Relaxed structures: Fm-3m Li2O(111) on P63/mmc MoTe2(0001)

9 cells of Li2O(111) on 7 of MoTe2(0001), with [01-1] along [5-4-10]; the film is strained by −3.1% and −3.1% in the plane and +1.6% along its normal. The learned potential PET-MAD placed the film on the substrate, for up to three pairs of terminations. DFT then relaxed up to 6 Å on each side of the interface, with the rest of the substrate held and the rest of the film rigid, and the same atoms of each slab alone.

The interface (126 Li, 28 Mo, 63 O and 56 Te atoms), relaxed in r2SCAN+rVV10:
273
Lattice="-1.7729 9.2123 0 -7.0916 -6.1415 0 0 0 60.48" pbc="T T F"
Te -7.097 -2.047 7.755
Te -3.551 -2.047 7.755
Te -5.324 1.024 7.755
Te -1.778 1.024 7.755
Te -7.097 4.094 7.755
Te -3.551 4.094 7.755
Te -1.778 7.165 7.755
Mo -7.099 -4.094 9.545
Mo -5.326 -1.023 9.545
Mo -1.78 -1.023 9.545
Mo -7.099 2.048 9.545
Mo -3.553 2.048 9.545
Mo -5.326 5.119 9.545
Mo -1.78 5.119 9.545
Te -7.098 -2.047 11.338
Te -3.552 -2.047 11.338
Te -5.325 1.023 11.338
Te -1.779 1.023 11.338
Te -7.098 4.094 11.338
Te -3.552 4.094 11.338
Te -1.779 7.165 11.338
Te -7.092 -4.094 14.816
Te -5.319 -1.024 14.816
Te -1.773 -1.024 14.816
Te -7.092 2.047 14.816
Te -3.546 2.047 14.816
Te -5.319 5.118 14.816
Te -1.773 5.118 14.816
Mo -7.092 -2.047 16.611
Mo -3.546 -2.047 16.611
Mo -5.319 1.024 16.611
Mo -1.773 1.024 16.611
Mo -7.092 4.094 16.611
Mo -3.546 4.094 16.611
Mo -1.773 7.165 16.611
Te -7.092 -4.094 18.407
Te -5.319 -1.024 18.407
Te -1.773 -1.024 18.407
Te -7.092 2.047 18.407
Te -3.546 2.047 18.407
Te -5.319 5.118 18.407
Te -1.773 5.118 18.407
Te -7.092 -2.047 21.936
Te -3.546 -2.047 21.936
Te -5.319 1.024 21.936
Te -1.773 1.024 21.936
Te -7.092 4.094 21.936
Te -3.546 4.094 21.936
Te -1.773 7.165 21.936
Mo -7.092 -4.094 23.731
Mo -5.319 -1.024 23.731
Mo -1.773 -1.024 23.731
Mo -7.092 2.047 23.731
Mo -3.546 2.047 23.731
Mo -5.319 5.118 23.731
Mo -1.773 5.118 23.731
Te -7.092 -2.047 25.527
Te -3.546 -2.047 25.527
Te -5.319 1.024 25.527
Te -1.773 1.024 25.527
Te -7.092 4.094 25.527
Te -3.546 4.094 25.527
Te -1.773 7.165 25.527
Te -7.083 -4.116 28.973
Te -5.312 -1.047 28.965
Te -1.762 -1.043 28.97
Te -7.082 2.028 28.965
Te -3.534 2.024 28.966
Te -5.312 5.096 28.969
Te -1.763 5.094 28.969
Mo -7.082 -2.069 30.763
Mo -3.538 -2.067 30.758
Mo -5.31 1 30.751
Mo -1.766 1 30.765
Mo -7.082 4.07 30.764
Mo -3.539 4.068 30.759
Mo -1.76 7.141 30.758
Te -1.76 -1.051 32.547
Te -5.308 5.101 32.547
Te -1.769 5.095 32.548
Te -7.082 -4.116 32.554
Te -5.308 -1.037 32.553
Te -7.075 2.019 32.554
Te -3.546 2.022 32.553
Li -6.477 -2.463 35.464
Li -4.12 -0.414 35.453
Li -7.072 0.612 35.452
Li -1.754 1.638 35.465
Li -4.706 2.656 35.453
Li -7.667 3.678 35.464
Li -2.34 4.709 35.463
Li -5.298 5.723 35.463
Li -2.942 7.777 35.462
O -7.072 -4.167 36.143
O -4.705 -2.125 36.126
O -7.655 -1.095 36.125
O -2.35 -0.065 36.127
O -5.3 0.952 36.116
O -8.261 1.975 36.126
O -2.932 3.005 36.127
O -5.894 4.015 36.125
O -3.527 6.07 36.126
Li -5.299 -3.829 36.799
Li -2.937 -1.778 36.793
Li -5.888 -0.755 36.791
Li -0.575 0.27 36.799
Li -3.528 1.296 36.792
Li -6.483 2.313 36.79
Li -1.159 3.342 36.798
Li -4.117 4.362 36.793
Li -1.752 6.412 36.792
Li -7.073 -4.166 38.136
Li -4.708 -2.121 38.132
Li -7.661 -1.094 38.132
Li -2.347 -0.07 38.132
Li -5.3 0.952 38.13
Li -8.256 1.975 38.132
Li -2.934 3.001 38.132
Li -5.89 4.019 38.132
Li -3.526 6.069 38.131
O -5.298 -3.826 38.807
O -2.936 -1.778 38.804
O -5.889 -0.754 38.803
O -0.573 0.269 38.807
O -3.528 1.294 38.803
O -6.482 2.315 38.803
O -1.163 3.342 38.807
O -4.118 4.363 38.804
O -1.754 6.411 38.804
Li -6.481 -2.46 39.476
Li -4.118 -0.413 39.476
Li -7.072 0.61 39.476
Li -1.755 1.634 39.477
Li -4.708 2.657 39.476
Li -7.664 3.68 39.476
Li -2.345 4.705 39.476
Li -5.299 5.728 39.476
Li -2.937 7.776 39.476
Li -5.299 -3.825 40.807
Li -2.936 -1.778 40.807
Li -5.89 -0.755 40.807
Li -0.572 0.269 40.807
Li -3.527 1.293 40.807
Li -6.481 2.316 40.807
Li -1.163 3.34 40.807
Li -4.117 4.363 40.807
Li -1.754 6.411 40.807
O -6.482 -2.46 41.481
O -4.118 -0.413 41.481
O -7.073 0.611 41.481
O -1.754 1.634 41.481
O -4.709 2.658 41.481
O -7.664 3.682 41.481
O -2.345 4.705 41.481
O -5.3 5.729 41.481
O -2.936 7.776 41.481
Li -7.072 -4.166 42.153
Li -4.708 -2.118 42.153
Li -7.663 -1.095 42.153
Li -2.344 -0.071 42.153
Li -5.299 0.952 42.153
Li -8.254 1.976 42.153
Li -2.935 3 42.153
Li -5.89 4.023 42.153
Li -3.526 6.07 42.153
Li -6.481 -2.461 43.485
Li -4.117 -0.413 43.485
Li -7.072 0.61 43.485
Li -1.754 1.634 43.485
Li -4.708 2.657 43.485
Li -7.663 3.681 43.485
Li -2.345 4.705 43.485
Li -5.299 5.728 43.485
Li -2.936 7.775 43.485
O -7.073 -4.166 44.159
O -4.709 -2.119 44.159
O -7.664 -1.095 44.159
O -2.345 -0.072 44.159
O -5.3 0.952 44.159
O -8.255 1.976 44.159
O -2.936 2.999 44.159
O -5.891 4.023 44.159
O -3.527 6.07 44.159
Li -5.299 -3.824 44.831
Li -2.935 -1.777 44.831
Li -5.89 -0.754 44.831
Li -0.572 0.27 44.831
Li -3.526 1.294 44.831
Li -6.481 2.317 44.831
Li -1.163 3.341 44.831
Li -4.117 4.364 44.831
Li -1.753 6.411 44.831
Li -7.072 -4.167 46.162
Li -4.708 -2.119 46.162
Li -7.663 -1.096 46.162
Li -2.345 -0.072 46.162
Li -5.299 0.951 46.162
Li -8.254 1.975 46.162
Li -2.936 2.999 46.162
Li -5.89 4.022 46.162
Li -3.527 6.069 46.162
O -5.3 -3.825 46.836
O -2.936 -1.778 46.836
O -5.891 -0.754 46.836
O -0.573 0.27 46.836
O -3.527 1.293 46.836
O -6.482 2.317 46.836
O -1.163 3.34 46.836
O -4.118 4.364 46.836
O -1.755 6.411 46.836
Li -6.481 -2.46 47.508
Li -4.117 -0.412 47.508
Li -7.072 0.611 47.508
Li -1.753 1.635 47.508
Li -4.708 2.658 47.508
Li -7.663 3.682 47.508
Li -2.344 4.705 47.508
Li -5.299 5.729 47.508
Li -2.935 7.776 47.508
Li -5.297 -3.826 48.821
Li -2.933 -1.779 48.821
Li -5.888 -0.755 48.821
Li -0.57 0.269 48.821
Li -3.524 1.292 48.821
Li -6.479 2.316 48.821
Li -1.161 3.339 48.821
Li -4.115 4.363 48.821
Li -1.752 6.41 48.821
O -6.479 -2.458 49.479
O -4.115 -0.41 49.479
O -7.07 0.613 49.479
O -1.751 1.637 49.479
O -4.706 2.66 49.479
O -7.661 3.684 49.479
O -2.342 4.708 49.479
O -5.297 5.731 49.479
O -2.933 7.778 49.479
Li -7.069 -4.167 50.152
Li -4.705 -2.119 50.152
Li -7.66 -1.096 50.152
Li -2.342 -0.072 50.152
Li -5.296 0.951 50.152
Li -8.251 1.975 50.152
Li -2.933 2.999 50.152
Li -5.888 4.022 50.152
Li -3.524 6.069 50.152
Li -6.478 -2.459 51.475
Li -4.114 -0.412 51.475
Li -7.069 0.612 51.475
Li -1.75 1.636 51.475
Li -4.705 2.659 51.475
Li -7.66 3.683 51.475
Li -2.341 4.706 51.475
Li -5.296 5.73 51.475
Li -2.932 7.777 51.475
O -7.07 -4.165 52.148
O -4.706 -2.118 52.148
O -7.661 -1.094 52.148
O -2.342 -0.07 52.148
O -5.297 0.953 52.148
O -8.252 1.977 52.148
O -2.933 3 52.148
O -5.888 4.024 52.148
O -3.524 6.071 52.148
Li -5.295 -3.824 52.8
Li -2.931 -1.777 52.8
Li -5.886 -0.754 52.8
Li -0.568 0.27 52.8
Li -3.522 1.294 52.8
Li -6.477 2.317 52.8
Li -1.159 3.341 52.8
Li -4.113 4.364 52.8
Li -1.749 6.412 52.8

The strained slab of Fm-3m Li2O(111) alone (126 Li and 63 O atoms), relaxed in r2SCAN+rVV10:
189
Lattice="-1.7729 9.2123 0 -7.0916 -6.1415 0 0 0 30.72" pbc="T T F"
Li -6.481 -2.46 6.686
Li -4.117 -0.413 6.686
Li -7.072 0.61 6.686
Li -1.754 1.634 6.686
Li -4.708 2.658 6.686
Li -7.663 3.681 6.686
Li -2.345 4.705 6.686
Li -5.299 5.728 6.686
Li -2.936 7.776 6.686
O -7.073 -4.166 7.337
O -4.709 -2.119 7.337
O -7.664 -1.096 7.337
O -2.345 -0.072 7.337
O -5.3 0.952 7.337
O -8.255 1.975 7.337
O -2.936 2.999 7.337
O -5.891 4.022 7.337
O -3.527 6.07 7.337
Li -5.3 -3.825 8.014
Li -2.936 -1.778 8.014
Li -5.891 -0.754 8.014
Li -0.572 0.269 8.014
Li -3.527 1.293 8.014
Li -6.482 2.316 8.014
Li -1.163 3.34 8.014
Li -4.118 4.364 8.014
Li -1.754 6.411 8.014
Li -7.073 -4.166 9.344
Li -4.709 -2.119 9.344
Li -7.664 -1.095 9.344
Li -2.345 -0.071 9.344
Li -5.3 0.952 9.344
Li -8.255 1.976 9.344
Li -2.936 2.999 9.344
Li -5.891 4.023 9.344
Li -3.527 6.07 9.344
O -5.3 -3.825 10.015
O -2.936 -1.777 10.015
O -5.891 -0.754 10.015
O -0.573 0.27 10.015
O -3.527 1.293 10.015
O -6.482 2.317 10.015
O -1.163 3.341 10.015
O -4.118 4.364 10.015
O -1.755 6.411 10.015
Li -6.483 -2.46 10.688
Li -4.119 -0.413 10.688
Li -7.074 0.611 10.688
Li -1.755 1.635 10.688
Li -4.71 2.658 10.688
Li -7.665 3.682 10.688
Li -2.346 4.705 10.688
Li -5.301 5.729 10.688
Li -2.937 7.776 10.688
Li -5.301 -3.824 12.009
Li -2.937 -1.776 12.009
Li -5.891 -0.753 12.009
Li -0.573 0.271 12.009
Li -3.528 1.294 12.009
Li -6.482 2.318 12.009
Li -1.164 3.341 12.009
Li -4.119 4.365 12.009
Li -1.755 6.412 12.009
O -6.483 -2.458 12.683
O -4.12 -0.411 12.683
O -7.074 0.613 12.683
O -1.756 1.636 12.683
O -4.71 2.66 12.683
O -7.665 3.683 12.683
O -2.347 4.707 12.683
O -5.301 5.73 12.683
O -2.938 7.778 12.683
Li -7.073 -4.164 13.355
Li -4.709 -2.117 13.355
Li -7.664 -1.093 13.355
Li -2.345 -0.07 13.355
Li -5.3 0.954 13.355
Li -8.255 1.978 13.355
Li -2.937 3.001 13.355
Li -5.891 4.025 13.355
Li -3.527 6.072 13.355
Li -6.482 -2.459 14.686
Li -4.119 -0.412 14.686
Li -7.073 0.612 14.686
Li -1.755 1.635 14.686
Li -4.71 2.659 14.686
Li -7.664 3.683 14.686
Li -2.346 4.706 14.686
Li -5.301 5.73 14.686
Li -2.937 7.777 14.686
O -7.074 -4.164 15.361
O -4.71 -2.117 15.361
O -7.665 -1.093 15.361
O -2.347 -0.07 15.361
O -5.301 0.954 15.361
O -8.256 1.977 15.361
O -2.938 3.001 15.361
O -5.892 4.024 15.361
O -3.529 6.072 15.361
Li -5.3 -3.823 16.032
Li -2.937 -1.776 16.032
Li -5.891 -0.752 16.032
Li -0.573 0.272 16.032
Li -3.527 1.295 16.032
Li -6.482 2.319 16.032
Li -1.164 3.342 16.032
Li -4.118 4.366 16.032
Li -1.755 6.413 16.032
Li -7.073 -4.165 17.364
Li -4.71 -2.118 17.364
Li -7.664 -1.094 17.364
Li -2.346 -0.071 17.364
Li -5.301 0.953 17.364
Li -8.255 1.977 17.364
Li -2.937 3 17.364
Li -5.891 4.024 17.364
Li -3.528 6.071 17.364
O -5.301 -3.823 18.038
O -2.938 -1.776 18.038
O -5.892 -0.752 18.038
O -0.574 0.271 18.038
O -3.529 1.295 18.038
O -6.483 2.319 18.038
O -1.165 3.342 18.038
O -4.12 4.366 18.038
O -1.756 6.413 18.038
Li -6.482 -2.458 18.71
Li -4.118 -0.411 18.71
Li -7.073 0.613 18.71
Li -1.755 1.637 18.71
Li -4.709 2.66 18.71
Li -7.664 3.684 18.71
Li -2.345 4.707 18.71
Li -5.3 5.731 18.71
Li -2.937 7.778 18.71
Li -5.298 -3.824 20.023
Li -2.935 -1.777 20.023
Li -5.889 -0.753 20.023
Li -0.571 0.27 20.023
Li -3.526 1.294 20.023
Li -6.48 2.317 20.023
Li -1.162 3.341 20.023
Li -4.117 4.365 20.023
Li -1.753 6.412 20.023
O -6.48 -2.456 20.681
O -4.116 -0.409 20.681
O -7.071 0.615 20.681
O -1.752 1.638 20.681
O -4.707 2.662 20.681
O -7.662 3.686 20.681
O -2.343 4.709 20.681
O -5.298 5.733 20.681
O -2.934 7.78 20.681
Li -7.071 -4.165 21.354
Li -4.707 -2.118 21.354
Li -7.662 -1.094 21.354
Li -2.343 -0.071 21.354
Li -5.298 0.953 21.354
Li -8.253 1.977 21.354
Li -2.934 3 21.354
Li -5.889 4.024 21.354
Li -3.525 6.071 21.354
Li -6.479 -2.457 22.677
Li -4.115 -0.41 22.677
Li -7.07 0.614 22.677
Li -1.751 1.637 22.677
Li -4.706 2.661 22.677
Li -7.661 3.684 22.677
Li -2.342 4.708 22.677
Li -5.297 5.732 22.677
Li -2.933 7.779 22.677
O -7.071 -4.163 23.35
O -4.707 -2.116 23.35
O -7.662 -1.092 23.35
O -2.343 -0.069 23.35
O -5.298 0.955 23.35
O -8.253 1.978 23.35
O -2.934 3.002 23.35
O -5.889 4.026 23.35
O -3.525 6.073 23.35
Li -5.296 -3.823 24.001
Li -2.933 -1.776 24.001
Li -5.887 -0.752 24.001
Li -0.569 0.272 24.001
Li -3.524 1.295 24.001
Li -6.478 2.319 24.001
Li -1.16 3.342 24.001
Li -4.114 4.366 24.001
Li -1.751 6.413 24.001
